Relaxed structures from a DFT study of these cases:
- a 2-atom Mn cluster on bare GaN(10-10)
- a single Mn adatom on bare GaN(10-10)
- a 3-atom Mn cluster on bare GaN(10-10)
- a 4-atom Mn cluster on bare GaN(10-10)
- a 5-atom Mn cluster on bare GaN(10-10)
- a 6-atom Mn cluster on bare GaN(10-10)

They can include metastable forms and reference structures, such as a clean host or a free molecule. Learned potentials proposed many of the starting structures, and made any amorphous part.

A slab (Ga48Mn2N48), relaxed in rev-vdW-DF2 with the first 48 atoms held:
98
Lattice="10.8451 0 0 -4.9375 9.0948 0 0 0 27.6" pbc="T T F"
N 8.517 0.959 2
N 0.464 2.475 2
N 3.256 3.991 2
N 6.048 5.507 2
N -2.005 7.022 2
N 0.787 8.538 2
Ga 1.319 0.9 2.248
Ga 4.111 2.416 2.248
Ga 6.903 3.932 2.248
Ga -1.15 5.448 2.248
Ga 1.642 6.964 2.248
Ga 4.434 8.479 2.248
Ga 6.825 0.746 2.797
Ga -1.228 2.262 2.797
Ga 1.564 3.778 2.797
Ga 4.356 5.293 2.797
Ga -3.697 6.809 2.797
Ga -0.904 8.325 2.797
N 3.105 0.939 2.882
N 5.898 2.455 2.882
N -2.156 3.97 2.882
N 0.637 5.486 2.882
N 3.429 7.002 2.882
N -4.624 8.518 2.882
N 7.118 0.207 4.729
N -0.935 1.723 4.729
N 1.857 3.238 4.729
N 4.649 4.754 4.729
N -3.404 6.27 4.729
N -0.612 7.786 4.729
Ga -0.011 0.02 4.779
Ga 2.781 1.536 4.779
Ga 5.573 3.052 4.779
Ga -2.48 4.567 4.779
Ga 0.312 6.083 4.779
Ga 3.105 7.599 4.779
N 1.699 0.199 5.649
Ga 8.215 1.514 5.622
N 4.491 1.715 5.649
Ga 0.162 3.03 5.622
N 7.284 3.231 5.649
Ga 2.955 4.546 5.622
N -0.77 4.747 5.649
Ga 5.747 6.062 5.622
N 2.023 6.263 5.649
Ga -2.306 7.578 5.622
N 4.815 7.778 5.649
Ga 0.486 9.093 5.622
Ga 1.395 0.772 7.512
N 8.522 0.968 7.493
Ga 4.189 2.271 7.533
N 0.454 2.476 7.493
Ga 6.983 3.775 7.533
N 3.241 3.986 7.503
Ga -1.062 5.295 7.533
N 6.045 5.499 7.496
Ga 1.721 6.819 7.533
N -1.997 7.021 7.496
Ga 4.5 8.346 7.512
N 0.8 8.548 7.503
Ga 6.834 0.791 8.427
Ga -1.253 2.308 8.44
Ga 1.522 3.795 8.428
N -2.179 4.014 8.443
Ga 4.341 5.302 8.389
Ga -3.694 6.804 8.379
Ga -0.904 8.343 8.389
N -4.624 8.518 8.425
N 3.079 0.949 8.459
N 5.873 2.484 8.455
N 0.626 5.523 8.455
N 3.434 7.029 8.459
Ga -0.019 0.035 10.241
N 7.134 0.198 10.302
N -0.933 1.718 10.26
N 1.855 3.22 10.302
N 4.67 4.725 10.313
N -3.386 6.237 10.31
N -0.598 7.752 10.313
Ga 2.822 1.55 10.355
Ga 5.635 2.995 10.415
Ga -2.424 4.464 10.413
Ga 0.326 6.001 10.415
Ga 3.07 7.573 10.355
Ga 5.365 0.137 10.963
Ga 2.87 4.671 10.963
Ga 5.693 6.158 10.976
Ga -2.358 7.675 10.977
N 4.478 1.713 11.245
N 7.297 3.209 11.238
N -0.758 4.724 11.238
N 2.032 6.272 11.245
N 1.678 0.2 11.279
Ga 8.214 1.57 11.339
Ga 0.117 3.062 11.339
N 4.825 7.796 11.278
Mn 0.786 1.074 12.827
Mn 4.578 9.02 12.827

A slab (Ga48Mn2N48), relaxed in PBEsol with the first 48 atoms held:
98
Lattice="10.8451 0 0 -4.9375 9.0948 0 0 0 27.6" pbc="T T F"
N 8.517 0.959 2
N 0.464 2.475 2
N 3.256 3.991 2
N 6.048 5.507 2
N -2.005 7.022 2
N 0.787 8.538 2
Ga 1.319 0.9 2.248
Ga 4.111 2.416 2.248
Ga 6.903 3.932 2.248
Ga -1.15 5.448 2.248
Ga 1.642 6.964 2.248
Ga 4.434 8.479 2.248
Ga 6.825 0.746 2.797
Ga -1.228 2.262 2.797
Ga 1.564 3.778 2.797
Ga 4.356 5.293 2.797
Ga -3.697 6.809 2.797
Ga -0.904 8.325 2.797
N 3.105 0.939 2.882
N 5.898 2.455 2.882
N -2.156 3.97 2.882
N 0.637 5.486 2.882
N 3.429 7.002 2.882
N -4.624 8.518 2.882
N 7.118 0.207 4.729
N -0.935 1.723 4.729
N 1.857 3.238 4.729
N 4.649 4.754 4.729
N -3.404 6.27 4.729
N -0.612 7.786 4.729
Ga -0.011 0.02 4.779
Ga 2.781 1.536 4.779
Ga 5.573 3.052 4.779
Ga -2.48 4.567 4.779
Ga 0.312 6.083 4.779
Ga 3.105 7.599 4.779
N 1.699 0.199 5.649
Ga 8.215 1.514 5.622
N 4.491 1.715 5.649
Ga 0.162 3.03 5.622
N 7.284 3.231 5.649
Ga 2.955 4.546 5.622
N -0.77 4.747 5.649
Ga 5.747 6.062 5.622
N 2.023 6.263 5.649
Ga -2.306 7.578 5.622
N 4.815 7.778 5.649
Ga 0.486 9.093 5.622
Ga 1.395 0.762 7.511
N 8.517 0.959 7.472
Ga 4.191 2.27 7.518
N 0.459 2.474 7.481
Ga 6.983 3.787 7.512
N 3.257 3.988 7.488
Ga -1.072 5.3 7.52
N 6.05 5.504 7.483
Ga 1.715 6.824 7.508
N -2.004 7.02 7.489
Ga 4.509 8.345 7.498
N 0.79 8.541 7.479
Ga 6.816 0.794 8.368
N 3.087 0.963 8.422
Ga 9.581 2.294 8.372
N 5.881 2.494 8.421
Ga 1.545 3.804 8.357
N 8.665 4.005 8.424
Ga 4.351 5.309 8.361
N 0.627 5.516 8.422
Ga 7.137 6.824 8.363
N 3.432 7.021 8.407
Ga -0.916 8.356 8.358
N 6.202 8.528 8.414
N 7.124 0.187 10.201
N -0.92 1.709 10.21
Ga 0.026 0.037 10.286
N 1.878 3.216 10.265
N 4.671 4.734 10.275
N 7.445 6.24 10.279
Ga 3.069 7.575 10.27
N -0.603 7.758 10.265
Ga 2.806 1.507 10.358
Ga 5.638 3.006 10.368
Ga 8.367 4.488 10.373
Ga 0.323 6.049 10.358
Ga 5.36 0.149 10.868
Ga 0.073 3.171 10.867
Ga 2.875 4.696 10.887
Ga 5.677 6.187 10.938
Ga -2.387 7.726 10.888
N 1.683 0.204 11.172
Ga 8.219 1.516 11.202
N 4.496 1.719 11.167
N 7.299 3.196 11.223
N -0.775 4.748 11.166
N 2.029 6.282 11.171
N 4.794 7.811 11.213
Mn 4.2 8.73 12.861
Mn 7.913 1.728 13.658

A slab (Ga48Mn2N48), relaxed in rev-vdW-DF2 with the first 48 atoms held:
98
Lattice="10.8451 0 0 -4.9375 9.0948 0 0 0 27.6" pbc="T T F"
N 8.517 0.959 2
N 0.464 2.475 2
N 3.256 3.991 2
N 6.048 5.507 2
N -2.005 7.022 2
N 0.787 8.538 2
Ga 1.319 0.9 2.248
Ga 4.111 2.416 2.248
Ga 6.903 3.932 2.248
Ga -1.15 5.448 2.248
Ga 1.642 6.964 2.248
Ga 4.434 8.479 2.248
Ga 6.825 0.746 2.797
Ga -1.228 2.262 2.797
Ga 1.564 3.778 2.797
Ga 4.356 5.293 2.797
Ga -3.697 6.809 2.797
Ga -0.904 8.325 2.797
N 3.105 0.939 2.882
N 5.898 2.455 2.882
N -2.156 3.97 2.882
N 0.637 5.486 2.882
N 3.429 7.002 2.882
N -4.624 8.518 2.882
N 7.118 0.207 4.729
N -0.935 1.723 4.729
N 1.857 3.238 4.729
N 4.649 4.754 4.729
N -3.404 6.27 4.729
N -0.612 7.786 4.729
Ga -0.011 0.02 4.779
Ga 2.781 1.536 4.779
Ga 5.573 3.052 4.779
Ga -2.48 4.567 4.779
Ga 0.312 6.083 4.779
Ga 3.105 7.599 4.779
N 1.699 0.199 5.649
Ga 8.215 1.514 5.622
N 4.491 1.715 5.649
Ga 0.162 3.03 5.622
N 7.284 3.231 5.649
Ga 2.955 4.546 5.622
N -0.77 4.747 5.649
Ga 5.747 6.062 5.622
N 2.023 6.263 5.649
Ga -2.306 7.578 5.622
N 4.815 7.778 5.649
Ga 0.486 9.093 5.622
Ga 1.398 0.763 7.524
N 8.515 0.961 7.492
Ga 4.193 2.264 7.537
N 0.453 2.474 7.499
Ga 6.985 3.779 7.532
N 3.255 3.987 7.501
Ga -1.066 5.297 7.536
N 6.049 5.503 7.497
Ga 1.717 6.823 7.528
N -1.999 7.021 7.5
Ga 4.505 8.342 7.515
N 0.794 8.547 7.5
Ga 6.825 0.791 8.428
Ga 9.578 2.289 8.423
Ga 1.544 3.799 8.391
Ga 4.349 5.305 8.389
Ga -3.7 6.818 8.386
N 3.43 7.024 8.449
Ga -0.911 8.353 8.393
N 6.205 8.525 8.437
N 3.083 0.961 8.459
N 5.878 2.49 8.453
N -2.176 4.008 8.452
N 0.629 5.517 8.459
Ga 0.031 0.043 10.302
N 7.13 0.2 10.287
N 9.911 1.707 10.28
N 1.878 3.217 10.309
N 4.67 4.727 10.315
N 7.453 6.238 10.314
Ga 3.064 7.581 10.329
N -0.606 7.757 10.312
Ga 2.804 1.504 10.409
Ga 5.642 2.992 10.417
Ga 8.378 4.477 10.416
Ga 0.328 6.046 10.411
Ga 5.362 0.141 10.962
Ga 0.077 3.158 10.957
Ga 2.88 4.685 10.973
Ga 5.692 6.165 10.983
Ga -2.383 7.715 10.975
N 1.672 0.203 11.245
N 4.487 1.72 11.238
N -0.771 4.75 11.236
N 2.032 6.282 11.249
N 7.302 3.196 11.254
N 4.806 7.799 11.261
Ga 8.204 1.535 11.408
Mn 4.435 8.824 12.894
Mn 10.203 0.302 15.127

A slab (Ga48Mn3N48, net moment 5 μB), relaxed in r2SCAN+rVV10 with the first 48 atoms held:
99
Lattice="10.8451 0 0 -4.9375 9.0948 0 0 0 27.6" pbc="T T F"
N 8.517 0.959 2
N 0.464 2.475 2
N 3.256 3.991 2
N 6.048 5.507 2
N -2.005 7.022 2
N 0.787 8.538 2
Ga 1.319 0.9 2.248
Ga 4.111 2.416 2.248
Ga 6.903 3.932 2.248
Ga -1.15 5.448 2.248
Ga 1.642 6.964 2.248
Ga 4.434 8.479 2.248
Ga 6.825 0.746 2.797
Ga -1.228 2.262 2.797
Ga 1.564 3.778 2.797
Ga 4.356 5.293 2.797
Ga -3.697 6.809 2.797
Ga -0.904 8.325 2.797
N 3.105 0.939 2.882
N 5.898 2.455 2.882
N -2.156 3.97 2.882
N 0.637 5.486 2.882
N 3.429 7.002 2.882
N -4.624 8.518 2.882
N 7.118 0.207 4.729
N -0.935 1.723 4.729
N 1.857 3.238 4.729
N 4.649 4.754 4.729
N -3.404 6.27 4.729
N -0.612 7.786 4.729
Ga -0.011 0.02 4.779
Ga 2.781 1.536 4.779
Ga 5.573 3.052 4.779
Ga -2.48 4.567 4.779
Ga 0.312 6.083 4.779
Ga 3.105 7.599 4.779
N 1.699 0.199 5.649
Ga 8.215 1.514 5.622
N 4.491 1.715 5.649
Ga 0.162 3.03 5.622
N 7.284 3.231 5.649
Ga 2.955 4.546 5.622
N -0.77 4.747 5.649
Ga 5.747 6.062 5.622
N 2.023 6.263 5.649
Ga -2.306 7.578 5.622
N 4.815 7.778 5.649
Ga 0.486 9.093 5.622
Ga 1.397 0.761 7.507
N 8.522 0.959 7.48
Ga 4.181 2.278 7.505
N 0.471 2.483 7.488
Ga 6.98 3.799 7.505
N 3.258 3.993 7.472
Ga -1.073 5.306 7.512
N 6.044 5.507 7.472
Ga 1.716 6.818 7.497
N -2.016 7.018 7.49
Ga 4.515 8.337 7.497
N 0.784 8.533 7.48
Ga 6.807 0.779 8.337
Ga -1.241 2.301 8.348
N 3.089 0.965 8.412
N 5.886 2.475 8.385
Ga 1.579 3.811 8.387
N -2.17 4 8.414
Ga 4.345 5.312 8.39
N 0.632 5.514 8.413
Ga 7.113 6.815 8.387
N 3.414 7.025 8.389
Ga -0.929 8.354 8.35
N 6.204 8.538 8.401
N 7.135 0.173 10.232
N 4.651 4.744 10.2
Ga 3.126 7.551 10.244
Ga 2.789 1.508 10.345
N 9.921 1.696 10.252
Ga 5.579 3.044 10.286
N 1.874 3.222 10.255
Ga 0.327 6.038 10.307
N 7.436 6.245 10.267
N -0.597 7.757 10.257
Ga -4.914 9.088 10.285
Ga -2.466 4.546 10.35
Ga 5.351 0.146 10.872
Ga 8.131 1.655 10.875
Ga 0.097 3.172 10.877
Ga -2.39 7.707 10.88
N 4.5 1.725 11.13
N 7.268 3.228 11.135
N 4.815 7.787 11.108
N 1.689 0.192 11.151
Ga 2.986 4.479 11.245
N -0.761 4.749 11.153
Ga 5.736 6.037 11.2
N 2.021 6.275 11.154
Mn 2.449 6.266 13.054
Mn 4.637 7.562 13.063
Mn 4.629 4.7 13.238

A slab (Ga48Mn3N48, net moment 5 μB), relaxed in r2SCAN+rVV10 with the first 48 atoms held:
99
Lattice="10.8451 0 0 -4.9375 9.0948 0 0 0 27.6" pbc="T T F"
N 8.517 0.959 2
N 0.464 2.475 2
N 3.256 3.991 2
N 6.048 5.507 2
N -2.005 7.022 2
N 0.787 8.538 2
Ga 1.319 0.9 2.248
Ga 4.111 2.416 2.248
Ga 6.903 3.932 2.248
Ga -1.15 5.448 2.248
Ga 1.642 6.964 2.248
Ga 4.434 8.479 2.248
Ga 6.825 0.746 2.797
Ga -1.228 2.262 2.797
Ga 1.564 3.778 2.797
Ga 4.356 5.293 2.797
Ga -3.697 6.809 2.797
Ga -0.904 8.325 2.797
N 3.105 0.939 2.882
N 5.898 2.455 2.882
N -2.156 3.97 2.882
N 0.637 5.486 2.882
N 3.429 7.002 2.882
N -4.624 8.518 2.882
N 7.118 0.207 4.729
N -0.935 1.723 4.729
N 1.857 3.238 4.729
N 4.649 4.754 4.729
N -3.404 6.27 4.729
N -0.612 7.786 4.729
Ga -0.011 0.02 4.779
Ga 2.781 1.536 4.779
Ga 5.573 3.052 4.779
Ga -2.48 4.567 4.779
Ga 0.312 6.083 4.779
Ga 3.105 7.599 4.779
N 1.699 0.199 5.649
Ga 8.215 1.514 5.622
N 4.491 1.715 5.649
Ga 0.162 3.03 5.622
N 7.284 3.231 5.649
Ga 2.955 4.546 5.622
N -0.77 4.747 5.649
Ga 5.747 6.062 5.622
N 2.023 6.263 5.649
Ga -2.306 7.578 5.622
N 4.815 7.778 5.649
Ga 0.486 9.093 5.622
Ga 1.387 0.775 7.481
N 8.517 0.956 7.475
Ga 4.195 2.282 7.49
N 0.458 2.485 7.482
Ga 6.974 3.795 7.508
N 3.258 3.989 7.476
Ga -1.069 5.298 7.514
N 6.038 5.509 7.49
Ga 1.719 6.83 7.508
N -2.001 7.016 7.476
Ga 4.501 8.335 7.49
N 0.791 8.548 7.49
Ga 6.831 0.781 8.39
N 3.102 0.947 8.371
Ga 9.575 2.301 8.371
N 5.873 2.474 8.413
Ga 1.555 3.834 8.37
N 8.66 4.005 8.405
Ga 4.324 5.308 8.391
N 0.624 5.529 8.404
Ga -3.686 6.818 8.372
N 3.425 7.033 8.413
Ga -0.918 8.321 8.371
N 6.216 8.525 8.371
Ga -0.005 0.019 10.184
Ga 2.779 1.531 10.183
N 9.903 1.7 10.216
N 1.88 3.232 10.215
N 7.137 0.194 10.261
Ga 5.644 3.044 10.305
N 4.651 4.731 10.264
N -3.376 6.259 10.266
Ga 3.072 7.536 10.305
N -0.619 7.756 10.266
Ga 8.375 4.499 10.354
Ga 0.364 6.037 10.353
Ga 5.373 0.092 10.87
Ga 0.097 3.153 10.858
Ga 5.696 6.156 10.871
N 1.684 0.228 11.062
N -0.761 4.73 11.109
N 4.473 1.701 11.17
N 7.288 3.196 11.159
N 2.047 6.241 11.161
Ga -2.323 7.609 11.176
N 4.836 7.787 11.171
Ga 8.205 1.57 11.274
Ga 2.913 4.588 11.273
Mn 3.624 2.524 12.812
Mn 4.608 8.945 12.815
Mn 1.627 0.309 13.015

A slab (Ga48Mn3N48, net moment 5 μB), relaxed in r2SCAN+rVV10 with the first 48 atoms held:
99
Lattice="10.8451 0 0 -4.9375 9.0948 0 0 0 27.6" pbc="T T F"
N 8.517 0.959 2
N 0.464 2.475 2
N 3.256 3.991 2
N 6.048 5.507 2
N -2.005 7.022 2
N 0.787 8.538 2
Ga 1.319 0.9 2.248
Ga 4.111 2.416 2.248
Ga 6.903 3.932 2.248
Ga -1.15 5.448 2.248
Ga 1.642 6.964 2.248
Ga 4.434 8.479 2.248
Ga 6.825 0.746 2.797
Ga -1.228 2.262 2.797
Ga 1.564 3.778 2.797
Ga 4.356 5.293 2.797
Ga -3.697 6.809 2.797
Ga -0.904 8.325 2.797
N 3.105 0.939 2.882
N 5.898 2.455 2.882
N -2.156 3.97 2.882
N 0.637 5.486 2.882
N 3.429 7.002 2.882
N -4.624 8.518 2.882
N 7.118 0.207 4.729
N -0.935 1.723 4.729
N 1.857 3.238 4.729
N 4.649 4.754 4.729
N -3.404 6.27 4.729
N -0.612 7.786 4.729
Ga -0.011 0.02 4.779
Ga 2.781 1.536 4.779
Ga 5.573 3.052 4.779
Ga -2.48 4.567 4.779
Ga 0.312 6.083 4.779
Ga 3.105 7.599 4.779
N 1.699 0.199 5.649
Ga 8.215 1.514 5.622
N 4.491 1.715 5.649
Ga 0.162 3.03 5.622
N 7.284 3.231 5.649
Ga 2.955 4.546 5.622
N -0.77 4.747 5.649
Ga 5.747 6.062 5.622
N 2.023 6.263 5.649
Ga -2.306 7.578 5.622
N 4.815 7.778 5.649
Ga 0.486 9.093 5.622
Ga 1.403 0.745 7.515
N 8.502 0.95 7.482
Ga 4.191 2.273 7.507
N 0.467 2.468 7.479
Ga 6.972 3.8 7.494
N 3.271 3.999 7.482
Ga -1.085 5.327 7.486
N 6.059 5.515 7.476
Ga 1.715 6.833 7.494
N -2.009 7.031 7.478
Ga 4.51 8.334 7.507
N 0.774 8.534 7.476
Ga 9.609 2.26 8.336
Ga 1.57 3.783 8.336
Ga 6.783 0.755 8.377
N 3.091 0.984 8.403
N 5.9 2.487 8.407
N -2.153 3.978 8.393
Ga 4.372 5.333 8.377
N 0.629 5.488 8.393
Ga -3.716 6.859 8.404
N 3.4 7.018 8.407
Ga -0.936 8.369 8.404
N 6.191 8.555 8.403
N 7.126 0.184 10.243
Ga -2.489 4.586 10.21
N 4.664 4.735 10.243
Ga 0.302 6.101 10.211
N 7.438 6.26 10.217
N -0.602 7.784 10.217
N -0.918 1.694 10.256
Ga 5.535 2.986 10.293
N 1.872 3.208 10.256
Ga 3.181 7.596 10.293
Ga 2.83 1.44 10.355
Ga -4.894 9.022 10.355
Ga 8.147 1.613 10.863
Ga 0.103 3.14 10.87
Ga 2.909 4.657 10.863
N 1.716 0.171 11.133
Ga 5.377 0.039 11.232
N 4.514 1.697 11.156
N 7.296 3.24 11.181
N -0.774 4.755 11.178
Ga 5.738 6.124 11.231
N 2.008 6.257 11.181
Ga -2.332 7.626 11.218
N 4.818 7.751 11.157
Mn 6.978 4.406 12.803
Mn -1.364 5.849 12.829
Mn 1.21 7.163 12.804

A slab (Ga48Mn3N48, net moment 5 μB), relaxed in PBEsol with the first 48 atoms held:
99
Lattice="10.8451 0 0 -4.9375 9.0948 0 0 0 27.6" pbc="T T F"
N 8.517 0.959 2
N 0.464 2.475 2
N 3.256 3.991 2
N 6.048 5.507 2
N -2.005 7.022 2
N 0.787 8.538 2
Ga 1.319 0.9 2.248
Ga 4.111 2.416 2.248
Ga 6.903 3.932 2.248
Ga -1.15 5.448 2.248
Ga 1.642 6.964 2.248
Ga 4.434 8.479 2.248
Ga 6.825 0.746 2.797
Ga -1.228 2.262 2.797
Ga 1.564 3.778 2.797
Ga 4.356 5.293 2.797
Ga -3.697 6.809 2.797
Ga -0.904 8.325 2.797
N 3.105 0.939 2.882
N 5.898 2.455 2.882
N -2.156 3.97 2.882
N 0.637 5.486 2.882
N 3.429 7.002 2.882
N -4.624 8.518 2.882
N 7.118 0.207 4.729
N -0.935 1.723 4.729
N 1.857 3.238 4.729
N 4.649 4.754 4.729
N -3.404 6.27 4.729
N -0.612 7.786 4.729
Ga -0.011 0.02 4.779
Ga 2.781 1.536 4.779
Ga 5.573 3.052 4.779
Ga -2.48 4.567 4.779
Ga 0.312 6.083 4.779
Ga 3.105 7.599 4.779
N 1.699 0.199 5.649
Ga 8.215 1.514 5.622
N 4.491 1.715 5.649
Ga 0.162 3.03 5.622
N 7.284 3.231 5.649
Ga 2.955 4.546 5.622
N -0.77 4.747 5.649
Ga 5.747 6.062 5.622
N 2.023 6.263 5.649
Ga -2.306 7.578 5.622
N 4.815 7.778 5.649
Ga 0.486 9.093 5.622
Ga 1.403 0.745 7.517
N 8.497 0.948 7.488
Ga 4.196 2.275 7.517
N 0.468 2.467 7.482
Ga 6.965 3.798 7.497
N 3.277 4.001 7.488
Ga -1.084 5.327 7.48
N 6.052 5.515 7.481
Ga 1.721 6.839 7.497
N -2.009 7.03 7.475
Ga 4.506 8.331 7.517
N 0.777 8.54 7.481
Ga 9.611 2.251 8.344
Ga 1.577 3.777 8.344
Ga 6.783 0.758 8.401
N 3.089 0.986 8.41
N 5.9 2.494 8.437
N -2.15 3.971 8.383
Ga 4.369 5.336 8.401
N 0.633 5.482 8.383
Ga -3.717 6.863 8.401
N 3.394 7.021 8.437
Ga -0.939 8.371 8.401
N 6.19 8.557 8.41
Ga -2.488 4.589 10.181
Ga 0.299 6.102 10.181
N 7.442 6.263 10.207
N -0.606 7.781 10.207
N 7.122 0.195 10.281
N 9.924 1.681 10.268
Ga 5.534 2.998 10.34
N 1.884 3.204 10.267
N 4.657 4.744 10.281
Ga 3.171 7.603 10.34
Ga 2.836 1.426 10.37
Ga -4.886 9.009 10.37
Ga 8.143 1.633 10.893
Ga 0.118 3.112 10.878
Ga 2.894 4.671 10.893
Ga 5.363 0.03 11.239
N 1.72 0.16 11.157
N 4.515 1.692 11.18
N 7.304 3.274 11.227
N -0.763 4.736 11.157
Ga 5.753 6.129 11.239
N 1.975 6.269 11.227
N 4.821 7.746 11.181
Ga -2.321 7.604 11.282
Mn 7.25 4.61 12.701
Mn -1.334 5.788 12.698
Mn 0.884 7.042 12.7

A slab (Ga48Mn3N48, net moment 5 μB), relaxed in rev-vdW-DF2 with the first 48 atoms held:
99
Lattice="10.8451 0 0 -4.9375 9.0948 0 0 0 27.6" pbc="T T F"
N 8.517 0.959 2
N 0.464 2.475 2
N 3.256 3.991 2
N 6.048 5.507 2
N -2.005 7.022 2
N 0.787 8.538 2
Ga 1.319 0.9 2.248
Ga 4.111 2.416 2.248
Ga 6.903 3.932 2.248
Ga -1.15 5.448 2.248
Ga 1.642 6.964 2.248
Ga 4.434 8.479 2.248
Ga 6.825 0.746 2.797
Ga -1.228 2.262 2.797
Ga 1.564 3.778 2.797
Ga 4.356 5.293 2.797
Ga -3.697 6.809 2.797
Ga -0.904 8.325 2.797
N 3.105 0.939 2.882
N 5.898 2.455 2.882
N -2.156 3.97 2.882
N 0.637 5.486 2.882
N 3.429 7.002 2.882
N -4.624 8.518 2.882
N 7.118 0.207 4.729
N -0.935 1.723 4.729
N 1.857 3.238 4.729
N 4.649 4.754 4.729
N -3.404 6.27 4.729
N -0.612 7.786 4.729
Ga -0.011 0.02 4.779
Ga 2.781 1.536 4.779
Ga 5.573 3.052 4.779
Ga -2.48 4.567 4.779
Ga 0.312 6.083 4.779
Ga 3.105 7.599 4.779
N 1.699 0.199 5.649
Ga 8.215 1.514 5.622
N 4.491 1.715 5.649
Ga 0.162 3.03 5.622
N 7.284 3.231 5.649
Ga 2.955 4.546 5.622
N -0.77 4.747 5.649
Ga 5.747 6.062 5.622
N 2.023 6.263 5.649
Ga -2.306 7.578 5.622
N 4.815 7.778 5.649
Ga 0.486 9.093 5.622
Ga 1.405 0.742 7.535
N 8.498 0.949 7.502
Ga 4.197 2.271 7.534
N 0.468 2.468 7.496
Ga 6.97 3.795 7.516
N 3.275 4.001 7.502
Ga -1.082 5.323 7.502
N 6.054 5.516 7.495
Ga 1.721 6.833 7.516
N -2.009 7.031 7.491
Ga 4.509 8.328 7.534
N 0.776 8.538 7.495
Ga 6.787 0.752 8.43
N 3.09 0.985 8.447
Ga 9.613 2.25 8.378
Ga 1.577 3.775 8.378
N -2.15 3.973 8.427
Ga 4.372 5.329 8.43
N 0.631 5.483 8.427
Ga -3.713 6.856 8.437
Ga -0.935 8.364 8.437
N 6.19 8.556 8.448
N 5.9 2.491 8.467
N 3.397 7.019 8.467
Ga -2.486 4.585 10.247
Ga 0.302 6.098 10.247
N 7.117 0.187 10.321
N 9.925 1.684 10.312
N 1.881 3.204 10.312
N 4.666 4.744 10.321
N 7.439 6.265 10.261
N -0.606 7.784 10.261
Ga 2.836 1.429 10.42
Ga 5.54 2.99 10.381
Ga 3.174 7.593 10.381
Ga -4.889 9.011 10.42
Ga 8.15 1.611 10.975
Ga 0.119 3.109 10.969
Ga 2.909 4.653 10.975
N 1.716 0.169 11.229
N -0.767 4.744 11.243
Ga 5.369 0.024 11.322
N 4.513 1.699 11.254
N 7.305 3.263 11.292
Ga 5.755 6.121 11.322
N 1.984 6.262 11.293
Ga -2.321 7.605 11.333
N 4.816 7.751 11.254
Mn 7.182 4.532 12.841
Mn -1.342 5.802 12.831
Mn 0.987 7.057 12.841

A slab (Ga48Mn4N48), relaxed in r2SCAN+rVV10 with the first 48 atoms held:
100
Lattice="10.8451 0 0 -4.9375 9.0948 0 0 0 27.6" pbc="T T F"
N 8.517 0.959 2
N 0.464 2.475 2
N 3.256 3.991 2
N 6.048 5.507 2
N -2.005 7.022 2
N 0.787 8.538 2
Ga 1.319 0.9 2.248
Ga 4.111 2.416 2.248
Ga 6.903 3.932 2.248
Ga -1.15 5.448 2.248
Ga 1.642 6.964 2.248
Ga 4.434 8.479 2.248
Ga 6.825 0.746 2.797
Ga -1.228 2.262 2.797
Ga 1.564 3.778 2.797
Ga 4.356 5.293 2.797
Ga -3.697 6.809 2.797
Ga -0.904 8.325 2.797
N 3.105 0.939 2.882
N 5.898 2.455 2.882
N -2.156 3.97 2.882
N 0.637 5.486 2.882
N 3.429 7.002 2.882
N -4.624 8.518 2.882
N 7.118 0.207 4.729
N -0.935 1.723 4.729
N 1.857 3.238 4.729
N 4.649 4.754 4.729
N -3.404 6.27 4.729
N -0.612 7.786 4.729
Ga -0.011 0.02 4.779
Ga 2.781 1.536 4.779
Ga 5.573 3.052 4.779
Ga -2.48 4.567 4.779
Ga 0.312 6.083 4.779
Ga 3.105 7.599 4.779
N 1.699 0.199 5.649
Ga 8.215 1.514 5.622
N 4.491 1.715 5.649
Ga 0.162 3.03 5.622
N 7.284 3.231 5.649
Ga 2.955 4.546 5.622
N -0.77 4.747 5.649
Ga 5.747 6.062 5.622
N 2.023 6.263 5.649
Ga -2.306 7.578 5.622
N 4.815 7.778 5.649
Ga 0.486 9.093 5.622
Ga 1.393 0.767 7.489
N 8.511 0.965 7.48
Ga 4.192 2.271 7.51
N 0.45 2.468 7.473
Ga 6.981 3.785 7.51
N 3.247 3.986 7.482
Ga -1.079 5.313 7.489
N 6.057 5.511 7.482
Ga 1.714 6.841 7.494
N -1.992 7.03 7.473
Ga 4.498 8.353 7.494
N 0.785 8.546 7.48
Ga 4.353 5.3 8.341
Ga 6.802 0.789 8.4
N 3.074 0.962 8.398
Ga 9.594 2.291 8.403
N 5.875 2.496 8.412
Ga 1.533 3.771 8.37
N -2.159 4.009 8.399
N 0.634 5.499 8.388
Ga -3.674 6.831 8.37
N 3.422 7.013 8.415
Ga -0.916 8.36 8.402
N 6.211 8.527 8.388
Ga 0.033 0.029 10.211
N 7.118 0.207 10.225
N -0.914 1.721 10.227
N 1.858 3.214 10.236
Ga 0.281 6.051 10.211
N -3.384 6.256 10.236
N -0.623 7.768 10.226
Ga 2.848 1.495 10.288
Ga 8.363 4.488 10.289
N 4.662 4.73 10.266
Ga 3.093 7.622 10.256
Ga 5.62 2.964 10.363
Ga 2.881 4.642 10.861
Ga 5.706 6.176 10.861
N 4.491 1.683 11.146
N 7.309 3.213 11.148
Ga 5.397 0.048 11.185
N 1.703 0.177 11.185
Ga 8.19 1.563 11.188
N -0.754 4.731 11.185
N 2.014 6.266 11.182
N 4.816 7.787 11.182
Ga 0.156 3.018 11.271
Ga -2.292 7.577 11.27
Mn 1.038 1.138 12.804
Mn -1.19 5.816 12.805
Mn 1.171 7.167 12.8
Mn 4.528 8.987 12.801
